Relaxed surfaces of Ag2MgGeO4 (I-4)

Miller indices refer to the conventional cell with roughly a = 5.1 Å, c = 8.8 Å. A slab's termination, or an adsorbate's site, needn't be the most stable one. Unless it was free, the lattice is the bulk crystal's, which may come from another functional.

A (100) slab with O2H added as an adsorbate (6 Ag, 3 Ge, 1 H, 3 Mg and 14 O atoms, net moment 1 μB), relaxed in r2SCAN with the first 7 atoms held:
27
Lattice="5.0541 0 0 0 8.5989 0 0 0 21.8139" pbc="T T F"
O 1.126 1.26 6.221
O 4.486 3.766 6.252
Ge 0.043 2.313 7.035
Mg 2.337 0.271 7.249
Ag 0.389 5.7 7.167
Ag 2.579 3.925 7.259
O 3.895 1.224 7.824
O 1.686 7.272 8.14
O 0.887 3.064 8.477
O 3.749 5.422 8.911
Ag 0.155 0.133 9.522
Ge 2.527 6.498 9.519
Ag 2.533 1.992 9.682
Mg 0.049 4.328 9.742
O 3.227 7.822 10.434
O 1.364 5.592 10.484
O 4.251 3.028 10.976
O 1.146 0.992 11.658
Ag 2.459 4.145 11.867
Mg 2.708 8.547 12.106
Ge 0.072 2.22 12.267
O 3.805 1.3 13.107
Ag 4.67 5.223 13.218
O 0.766 3.455 13.277
O 3.595 7.085 13.385
H 4.127 0.718 13.841
O 4.218 7.681 14.408

A (100) slab with O2H added as an adsorbate (6 Ag, 3 Ge, 1 H, 3 Mg and 14 O atoms, net moment 1 μB), relaxed in r2SCAN with the first 7 atoms held:
27
Lattice="5.0541 0 0 0 8.5989 0 0 0 21.8139" pbc="T T F"
O 1.126 1.26 6.221
O 4.486 3.766 6.252
Ge 0.043 2.313 7.035
Mg 2.337 0.271 7.249
Ag 0.389 5.7 7.167
Ag 2.579 3.925 7.259
O 3.895 1.224 7.824
O 1.702 7.356 8.306
O 0.879 3.076 8.448
O 3.738 5.453 8.871
Ag 0.054 0.077 9.632
Ag 2.679 2.037 9.585
Ge 2.537 6.467 9.625
Mg 0.022 4.313 9.684
O 1.354 5.492 10.486
O 3.333 7.556 10.763
O 4.183 3.178 11.02
O 1.354 1.378 11.346
Mg 2.625 0.126 12.126
Ge 0.164 2.359 12.187
Ag 2.608 4.246 12.228
Ag 4.997 5.68 12.468
O 4.182 1.067 12.973
O 0.736 3.587 13.249
H 4.811 0.43 13.392
O 1.287 8.081 13.444
O 1.478 6.773 13.687

A (100) slab (6 Ag, 3 Ge, 3 Mg and 12 O atoms), relaxed in r2SCAN with the first 7 atoms held:
24
Lattice="5.0541 0 0 0 8.5989 0 0 0 21.8139" pbc="T T F"
O 1.126 1.26 6.221
O 4.486 3.766 6.252
Ge 0.043 2.313 7.035
Mg 2.337 0.271 7.249
Ag 0.389 5.7 7.167
Ag 2.579 3.925 7.259
O 3.895 1.224 7.824
O 0.899 3.082 8.427
O 1.717 7.415 8.375
O 3.738 5.486 8.863
Ag 0.001 0.183 9.654
Ag 2.522 2.023 9.655
Mg 5.05 4.284 9.656
Ge 2.525 6.459 9.654
O 1.309 5.487 10.445
O 4.152 3.07 10.878
O 3.335 7.412 10.937
O 1.162 1.224 11.487
Ag 2.468 3.932 12.037
Mg 2.717 0.269 12.064
Ag 4.657 5.702 12.142
Ge 5.008 2.309 12.273
O 0.558 3.77 13.049
O 3.933 1.253 13.093

A (100) slab with O2H added as an adsorbate (6 Ag, 3 Ge, 1 H, 3 Mg and 14 O atoms, net moment 1 μB), relaxed in r2SCAN with the first 7 atoms held:
27
Lattice="5.0541 0 0 0 8.5989 0 0 0 21.8139" pbc="T T F"
O 1.126 1.26 6.221
O 4.486 3.766 6.252
Ge 0.043 2.313 7.035
Mg 2.337 0.271 7.249
Ag 0.389 5.7 7.167
Ag 2.579 3.925 7.259
O 3.895 1.224 7.824
O 1.698 7.296 8.189
O 0.896 3.039 8.469
O 3.751 5.428 8.887
Ge 2.537 6.489 9.545
Ag 0.1 0.223 9.593
Ag 2.642 2.15 9.714
Mg 0.049 4.295 9.695
O 1.374 5.523 10.452
O 3.273 7.709 10.572
O 4.219 3.2 11.038
O 1.158 1.153 11.46
Ag 4.945 6.17 11.947
Mg 2.632 0.072 12.125
Ge 5.051 2.205 12.309
Ag 2.531 3.829 12.263
O 3.838 1.227 13.027
O 3.174 5.853 13.198
O 0.769 3.457 13.267
O 2.186 6.924 13.267
H 1.955 6.898 14.207
